Relaxed surfaces of AuIr8Ta9In2Sn7 (I-4m2)

Miller indices refer to the conventional cell with roughly a = 4.4 Å, c = 56.0 Å. A slab's termination, or an adsorbate's site, needn't be the most stable one. Unless it was free, the lattice is the bulk crystal's, which may come from another functional.

A (001) slab (2 Au, 4 In, 16 Ir, 14 Sn and 18 Ta atoms), relaxed in r2SCAN with the first 36 atoms held:
54
Lattice="6.201 0 0 0 6.201 0 0 0 41.2994" pbc="T T F"
Ir 0 0 12.122
Ir 3.101 3.101 12.122
Ta 1.55 1.55 13.671
Sn 4.651 1.55 13.668
Sn 1.55 4.651 13.668
Ta 4.651 4.651 13.671
Ir 3.101 0 15.216
Ir 0 3.101 15.216
Sn 1.55 1.55 16.763
Ta 4.651 1.55 16.763
Ta 1.55 4.651 16.763
Sn 4.651 4.651 16.763
Ir 0 0 18.309
Ir 3.101 3.101 18.309
Ta 1.55 1.55 19.856
Sn 4.651 1.55 19.856
Sn 1.55 4.651 19.856
Ta 4.651 4.651 19.856
Ir 3.101 0 21.402
Ir 0 3.101 21.402
Sn 1.55 1.55 22.949
Ta 4.651 1.55 22.949
Ta 1.55 4.651 22.949
Sn 4.651 4.651 22.949
Ir 0 0 24.495
Ir 3.101 3.101 24.495
Ta 1.55 1.55 26.041
Sn 4.651 1.55 26.044
Sn 1.55 4.651 26.044
Ta 4.651 4.651 26.041
Ir 3.101 0 27.59
Ir 0 3.101 27.59
Sn 1.55 1.55 29.125
Ta 4.651 1.55 29.141
Ta 1.55 4.651 29.141
Sn 4.651 4.651 29.125
In 5.073 1.128 7.372
In 1.128 5.073 7.372
Ta 2.072 2.072 7.804
Ta 4.129 4.129 7.804
Ir 3.101 0 9.033
Ir 0 3.101 9.033
Ta 4.618 1.583 10.521
Ta 1.583 4.618 10.521
Sn 1.527 1.527 10.621
Sn 4.674 4.674 10.621
Ir 0 0 30.675
Ir 3.101 3.101 30.675
Ta 1.55 1.55 32.152
Ta 4.651 4.651 32.152
In 4.651 1.55 32.278
In 1.55 4.651 32.278
Au 3.101 0 33.801
Au 0 3.101 33.801
